Relaxed structures: Fm-3m Al(110) on Pna21 MgGeN2(010)

8 cells of Al(110) on 3 of MgGeN2(010), with [1-10] along [100]; the film is strained by −2.4% and −2.7% in the plane and +2.8% along its normal. The learned potential PET-MAD placed the film on the substrate, for up to three pairs of terminations. DFT then relaxed up to 6 Å on each side of the interface, with the rest of the substrate held and the rest of the film rigid, and the same atoms of each slab alone.

The interface (Al72Ge36Mg36N72), relaxed in r2SCAN+rVV10:
216
Lattice="0 5.4905 0 -15.4853 0 0 0 0 46.08" pbc="T T F"
N -12.403 2.248 7.073
N -7.241 2.248 7.073
N -2.08 2.248 7.073
Mg -10.402 2.253 7.232
Mg -5.24 2.253 7.232
Mg -0.079 2.253 7.232
N -14.778 0.36 7.348
N -9.616 0.36 7.348
N -4.454 0.36 7.348
Ge -13.025 0.684 7.509
Ge -7.863 0.684 7.509
Ge -2.702 0.684 7.509
Mg -12.915 3.246 8.801
Mg -7.753 3.246 8.801
Mg -2.591 3.246 8.801
N -12.2 5.142 8.753
N -7.038 5.142 8.753
N -1.877 5.142 8.753
Ge -10.344 5.087 8.858
Ge -5.182 5.087 8.858
Ge -0.021 5.087 8.858
N -15.01 3.3 8.967
N -9.848 3.3 8.967
N -4.686 3.3 8.967
N -14.998 0.559 10.384
N -9.836 0.559 10.384
N -4.675 0.559 10.384
Ge -10.37 2.349 10.496
Ge -5.209 2.349 10.496
Ge -0.047 2.349 10.496
Mg -12.899 0.473 10.554
Mg -7.737 0.473 10.554
Mg -2.575 0.473 10.554
N -12.226 2.425 10.616
N -7.064 2.425 10.616
N -1.902 2.425 10.616
N -14.804 3.075 12.033
N -9.642 3.075 12.033
N -4.48 3.075 12.033
Mg -10.324 5.024 12.138
Mg -5.162 5.024 12.138
Mg 0 5.024 12.138
Ge -12.945 3.15 12.156
Ge -7.783 3.15 12.156
Ge -2.621 3.15 12.156
N -12.416 4.941 12.271
N -7.254 4.941 12.271
N -2.093 4.941 12.271
N -12.416 2.195 13.677
N -7.254 2.195 13.677
N -2.093 2.195 13.677
Ge -12.945 0.405 13.792
Ge -7.783 0.405 13.792
Ge -2.621 0.405 13.792
Mg -10.324 2.278 13.81
Mg -5.162 2.278 13.81
Mg 0 2.278 13.81
N -14.804 0.33 13.915
N -9.642 0.33 13.915
N -4.48 0.33 13.915
N -12.223 5.161 15.329
N -7.061 5.161 15.329
N -1.899 5.161 15.329
Mg -12.905 3.212 15.435
Mg -7.743 3.212 15.435
Mg -2.581 3.212 15.435
Ge -10.364 5.086 15.452
Ge -5.202 5.086 15.452
Ge -0.04 5.086 15.452
N -14.997 3.295 15.568
N -9.835 3.295 15.568
N -4.673 3.295 15.568
N -14.997 0.55 16.974
N -9.835 0.55 16.974
N -4.673 0.55 16.974
Mg -12.905 0.467 17.107
Mg -7.743 0.467 17.107
Mg -2.581 0.467 17.107
Ge -10.364 2.34 17.089
Ge -5.202 2.34 17.089
Ge -0.04 2.34 17.089
N -12.223 2.415 17.212
N -7.061 2.415 17.212
N -1.899 2.415 17.212
N -14.804 3.075 18.626
N -9.642 3.075 18.626
N -4.48 3.075 18.626
Ge -12.945 3.15 18.749
Ge -7.783 3.15 18.749
Ge -2.621 3.15 18.749
Mg -10.324 5.024 18.731
Mg -5.162 5.024 18.731
Mg 0 5.024 18.731
N -12.416 4.941 18.864
N -7.254 4.941 18.864
N -2.093 4.941 18.864
N -12.416 2.195 20.27
N -7.254 2.195 20.27
N -2.093 2.195 20.27
Ge -12.945 0.405 20.386
Ge -7.783 0.405 20.386
Ge -2.621 0.405 20.386
Mg -10.324 2.278 20.403
Mg -5.162 2.278 20.403
Mg 0 2.278 20.403
N -14.801 0.328 20.529
N -9.641 0.323 20.51
N -4.476 0.333 20.493
N -12.218 5.161 21.915
N -7.055 5.159 21.91
N -1.9 5.159 21.92
Mg -12.89 3.212 22.045
Mg -7.762 3.224 22.012
Mg -2.583 3.214 22.024
Ge -10.361 5.082 22.044
Ge -5.204 5.08 22.014
N -4.659 3.304 22.142
Ge -0.051 5.087 22.062
N -14.994 3.299 22.189
N -9.839 3.292 22.2
N -9.78 0.535 23.547
N -4.648 0.56 23.503
N -15.055 0.551 23.613
Ge -5.241 2.321 23.606
Mg -12.954 0.466 23.669
Mg -7.69 0.463 23.73
Mg -2.565 0.472 23.709
Ge -10.333 2.301 23.713
N -7.079 2.421 23.739
Ge -0.067 2.355 23.7
N -12.189 2.391 23.802
N -1.919 2.425 23.801
N -4.552 2.99 25.201
N -14.814 3.128 25.236
Mg -10.304 4.978 25.214
N -9.563 3.003 25.32
N -12.393 4.944 25.347
Mg -4.958 5.044 25.262
Ge -12.828 3.127 25.414
Ge -7.61 3.138 25.405
Ge -2.637 3.085 25.386
N -7.125 4.978 25.447
Mg -0.109 5.06 25.418
N -2.285 4.949 25.504
Al -12.72 0.582 26.758
Al -5.576 2.489 26.761
Al -14.861 2.254 26.929
Al -10.133 2.616 27.148
Al -6.905 5.484 27.21
Al -2.427 5.195 27.363
Al -2.375 2.348 27.72
Al -10.166 5.424 27.884
Al -4.531 1.029 28.691
Al -4.507 3.857 28.78
Al -0.442 3.814 28.898
Al -0.509 0.974 28.981
Al -12.173 3.87 28.951
Al -8.22 3.915 29.021
Al -8.246 1.292 29.062
Al -12.159 1.186 29.185
Al -14.128 2.485 30.442
Al -6.259 2.514 30.413
Al -2.498 2.474 30.404
Al -14.095 5.219 30.442
Al -2.523 5.216 30.396
Al -6.274 5.268 30.406
Al -10.205 2.573 30.48
Al -10.188 5.295 30.52
Al -4.381 1.13 31.88
Al -0.554 1.115 31.886
Al -12.152 1.151 31.938
Al -8.235 1.165 31.891
Al -12.157 3.887 31.879
Al -8.227 3.908 31.883
Al -4.389 3.884 31.878
Al -0.564 3.872 31.862
Al -14.074 2.524 33.355
Al -10.203 2.524 33.355
Al -6.332 2.524 33.355
Al -2.46 2.524 33.355
Al -14.074 5.27 33.355
Al -10.203 5.27 33.355
Al -6.332 5.27 33.355
Al -2.46 5.27 33.355
Al -12.14 1.148 34.819
Al -8.269 1.148 34.819
Al -4.397 1.148 34.819
Al -0.526 1.148 34.819
Al -12.14 3.894 34.819
Al -8.269 3.894 34.819
Al -4.397 3.894 34.819
Al -0.526 3.894 34.819
Al -14.073 2.517 36.238
Al -10.201 2.517 36.238
Al -6.33 2.517 36.238
Al -2.459 2.517 36.238
Al -14.073 5.262 36.238
Al -10.201 5.262 36.238
Al -6.33 5.262 36.238
Al -2.459 5.262 36.238
Al -12.137 1.14 37.716
Al -8.266 1.14 37.716
Al -4.394 1.14 37.716
Al -0.523 1.14 37.716
Al -12.137 3.885 37.716
Al -8.266 3.885 37.716
Al -4.394 3.885 37.716
Al -0.523 3.885 37.716
Al -14.072 2.51 39.107
Al -10.201 2.51 39.107
Al -6.329 2.51 39.107
Al -2.458 2.51 39.107
Al -14.072 5.255 39.107
Al -10.201 5.255 39.107
Al -6.329 5.255 39.107
Al -2.458 5.255 39.107

The strained slab of Fm-3m Al(110) alone (Al72), relaxed in r2SCAN+rVV10:
72
Lattice="0 5.4905 0 -15.4853 0 0 0 0 25.6" pbc="T T F"
Al -14.061 2.546 7.066
Al -10.191 2.546 7.066
Al -6.319 2.546 7.065
Al -2.448 2.546 7.065
Al -14.061 5.292 7.066
Al -10.191 5.292 7.066
Al -6.319 5.292 7.065
Al -2.448 5.292 7.065
Al -8.255 1.175 8.45
Al -8.255 3.92 8.45
Al -12.126 1.175 8.451
Al -4.383 1.175 8.45
Al -0.512 1.175 8.45
Al -12.126 3.92 8.451
Al -4.383 3.92 8.45
Al -0.512 3.92 8.45
Al -14.061 2.55 9.896
Al -10.19 2.55 9.896
Al -6.319 2.55 9.896
Al -2.448 2.55 9.896
Al -14.062 5.295 9.896
Al -10.19 5.295 9.896
Al -6.319 5.295 9.896
Al -2.448 5.295 9.896
Al -12.126 1.179 11.32
Al -8.255 1.18 11.32
Al -4.383 1.179 11.32
Al -0.512 1.179 11.32
Al -12.126 3.925 11.32
Al -8.255 3.925 11.32
Al -4.383 3.925 11.32
Al -0.512 3.925 11.32
Al -14.062 2.555 12.797
Al -10.19 2.555 12.797
Al -6.319 2.555 12.797
Al -2.448 2.555 12.797
Al -14.062 5.301 12.797
Al -10.19 5.301 12.797
Al -6.319 5.301 12.797
Al -2.448 5.301 12.797
Al -12.127 1.179 14.262
Al -8.256 1.179 14.262
Al -4.385 1.179 14.262
Al -0.513 1.179 14.262
Al -12.127 3.925 14.262
Al -8.256 3.925 14.262
Al -4.385 3.925 14.262
Al -0.513 3.925 14.262
Al -14.06 2.548 15.681
Al -10.189 2.548 15.681
Al -6.317 2.548 15.681
Al -2.446 2.548 15.681
Al -14.06 5.293 15.681
Al -10.189 5.293 15.681
Al -6.317 5.293 15.681
Al -2.446 5.293 15.681
Al -12.124 1.171 17.159
Al -8.253 1.171 17.159
Al -4.382 1.171 17.159
Al -0.51 1.171 17.159
Al -12.124 3.916 17.159
Al -8.253 3.916 17.159
Al -4.382 3.916 17.159
Al -0.51 3.916 17.159
Al -14.059 2.541 18.549
Al -10.188 2.541 18.549
Al -6.317 2.541 18.549
Al -2.445 2.541 18.549
Al -14.059 5.286 18.549
Al -10.188 5.286 18.549
Al -6.317 5.286 18.549
Al -2.445 5.286 18.549

The interface (Al72Ge36Mg36N72), relaxed in r2SCAN+rVV10:
216
Lattice="0 5.4905 0 -15.4853 0 0 0 0 46.08" pbc="T T F"
N -14.822 3.072 7.07
N -9.66 3.072 7.07
N -4.499 3.072 7.07
Mg -10.384 4.936 7.22
Mg -5.223 4.936 7.22
Mg -0.061 4.936 7.22
N -12.392 4.948 7.354
N -7.23 4.948 7.354
N -2.068 4.948 7.354
Ge -13.157 3.316 7.488
Ge -7.996 3.316 7.488
Ge -2.834 3.316 7.488
N -12.4 2.194 8.725
N -7.238 2.194 8.725
N -2.076 2.194 8.725
Ge -12.953 0.418 8.839
Ge -7.791 0.418 8.839
Ge -2.629 0.418 8.839
Mg -10.339 2.266 8.819
Mg -5.177 2.266 8.819
Mg -0.015 2.266 8.819
N -14.804 0.328 8.958
N -9.643 0.328 8.958
N -4.481 0.328 8.958
N -12.224 5.176 10.379
N -7.062 5.176 10.379
N -1.9 5.176 10.379
Mg -12.904 3.223 10.52
Mg -7.742 3.223 10.52
Mg -2.58 3.223 10.52
Ge -10.366 5.089 10.504
Ge -5.204 5.089 10.504
Ge -0.042 5.089 10.504
N -15.007 3.295 10.615
N -9.845 3.295 10.615
N -4.683 3.295 10.615
N -14.997 0.55 12.024
N -9.835 0.55 12.024
N -4.673 0.55 12.024
Ge -10.364 2.34 12.139
Ge -5.202 2.34 12.139
Ge -0.04 2.34 12.139
Mg -12.905 0.467 12.157
Mg -7.743 0.467 12.157
Mg -2.581 0.467 12.157
N -12.223 2.415 12.262
N -7.061 2.415 12.262
N -1.899 2.415 12.262
N -14.804 3.075 13.676
N -9.642 3.075 13.676
N -4.48 3.075 13.676
Ge -12.945 3.15 13.799
Ge -7.783 3.15 13.799
Ge -2.621 3.15 13.799
Mg -10.324 5.024 13.781
Mg -5.162 5.024 13.781
Mg 0 5.024 13.781
N -12.416 4.941 13.914
N -7.254 4.941 13.914
N -2.093 4.941 13.914
N -12.416 2.195 15.32
N -7.254 2.195 15.32
N -2.093 2.195 15.32
Ge -12.945 0.405 15.436
Ge -7.783 0.405 15.436
Ge -2.621 0.405 15.436
Mg -10.324 2.278 15.453
Mg -5.162 2.278 15.453
Mg 0 2.278 15.453
N -14.804 0.33 15.559
N -9.642 0.33 15.559
N -4.48 0.33 15.559
N -12.223 5.161 16.973
N -7.061 5.161 16.973
N -1.899 5.161 16.973
Mg -12.905 3.212 17.078
Mg -7.743 3.212 17.078
Mg -2.581 3.212 17.078
Ge -10.364 5.086 17.096
Ge -5.202 5.086 17.096
Ge -0.04 5.086 17.096
N -14.997 3.295 17.211
N -9.835 3.295 17.211
N -4.673 3.295 17.211
N -14.997 0.55 18.617
N -9.835 0.55 18.617
N -4.673 0.55 18.617
Mg -12.905 0.467 18.75
Mg -7.743 0.467 18.75
Mg -2.581 0.467 18.75
Ge -10.364 2.34 18.732
Ge -5.202 2.34 18.732
Ge -0.04 2.34 18.732
N -12.223 2.415 18.855
N -7.061 2.415 18.855
N -1.899 2.415 18.855
N -14.804 3.075 20.269
N -9.642 3.075 20.269
N -4.48 3.075 20.269
Ge -12.945 3.15 20.392
Ge -7.783 3.15 20.392
Ge -2.621 3.15 20.392
Mg -10.324 5.024 20.374
Mg -5.162 5.024 20.374
Mg 0 5.024 20.374
N -12.425 4.944 20.531
N -7.255 4.939 20.496
N -2.09 4.936 20.503
N -12.441 2.202 21.936
N -7.261 2.192 21.899
N -2.069 2.185 21.887
Ge -7.794 0.413 21.997
Ge -2.601 0.406 22.018
Mg -10.345 2.276 22.032
Mg -5.187 2.25 22.026
N -9.65 0.343 22.129
Ge -12.95 0.404 22.061
Mg -15.46 2.284 22.07
N -14.806 0.323 22.206
N -4.456 0.326 22.164
N -1.885 5.123 23.542
N -7.046 5.171 23.512
Mg -2.65 3.205 23.585
Ge -10.367 5.069 23.64
N -12.232 5.181 23.62
Mg -7.71 3.231 23.669
N -9.819 3.3 23.735
Ge -5.203 5.043 23.664
Ge -0.035 5.057 23.733
Mg -12.853 3.193 23.781
N -14.97 3.285 23.848
N -4.73 3.26 23.752
N -9.762 0.534 25.135
Mg -7.649 0.547 25.221
N -4.721 0.483 25.242
N -15.073 0.546 25.322
Mg -2.554 0.455 25.265
N -2.037 2.4 25.308
Mg -12.899 0.534 25.436
Ge -10.189 2.434 25.386
Ge -5.183 2.426 25.417
Ge -0.172 2.427 25.37
N -7.044 2.493 25.484
N -12.089 2.402 25.561
Al -3.09 2.946 26.743
Al -10.092 5.178 26.774
Al -7.959 2.875 27.062
Al -4.62 5.384 27.061
Al -15.359 0.211 27.235
Al -12.074 3.315 27.165
Al -15.387 3.045 27.722
Al -7.638 5.48 27.892
Al -2.068 4.441 28.612
Al -1.999 1.588 28.809
Al -9.742 1.467 28.903
Al -5.702 1.467 29
Al -13.541 1.562 28.961
Al -13.576 4.413 28.999
Al -9.698 4.145 29.129
Al -5.756 4.09 29.068
Al -11.633 0.133 30.425
Al -3.809 0.111 30.393
Al -0.089 0.165 30.393
Al -7.746 2.782 30.429
Al -11.667 2.871 30.405
Al -3.79 2.874 30.42
Al -0.067 2.921 30.413
Al -7.734 0.069 30.506
Al -13.594 1.502 31.853
Al -9.702 1.477 31.856
Al -5.78 1.468 31.87
Al -1.939 1.496 31.881
Al -13.579 4.245 31.873
Al -9.697 4.204 31.909
Al -5.789 4.202 31.884
Al -1.94 4.252 31.892
Al -11.625 0.102 33.349
Al -7.754 0.102 33.349
Al -3.883 0.102 33.349
Al -0.011 0.102 33.349
Al -11.625 2.847 33.349
Al -7.754 2.847 33.349
Al -3.883 2.847 33.349
Al -0.011 2.847 33.349
Al -13.562 1.471 34.813
Al -9.691 1.471 34.813
Al -5.82 1.471 34.813
Al -1.948 1.471 34.813
Al -13.562 4.217 34.813
Al -9.691 4.217 34.813
Al -5.82 4.217 34.813
Al -1.948 4.217 34.813
Al -11.624 0.095 36.232
Al -7.752 0.095 36.232
Al -3.881 0.095 36.232
Al -0.01 0.095 36.232
Al -11.624 2.84 36.232
Al -7.752 2.84 36.232
Al -3.881 2.84 36.232
Al -0.01 2.84 36.232
Al -13.559 1.463 37.71
Al -9.688 1.463 37.71
Al -5.817 1.463 37.71
Al -1.945 1.463 37.71
Al -13.559 4.208 37.71
Al -9.688 4.208 37.71
Al -5.817 4.208 37.71
Al -1.945 4.208 37.71
Al -11.623 0.088 39.1
Al -7.752 0.088 39.1
Al -3.88 0.088 39.1
Al -0.009 0.088 39.1
Al -11.623 2.833 39.1
Al -7.752 2.833 39.1
Al -3.88 2.833 39.1
Al -0.009 2.833 39.1
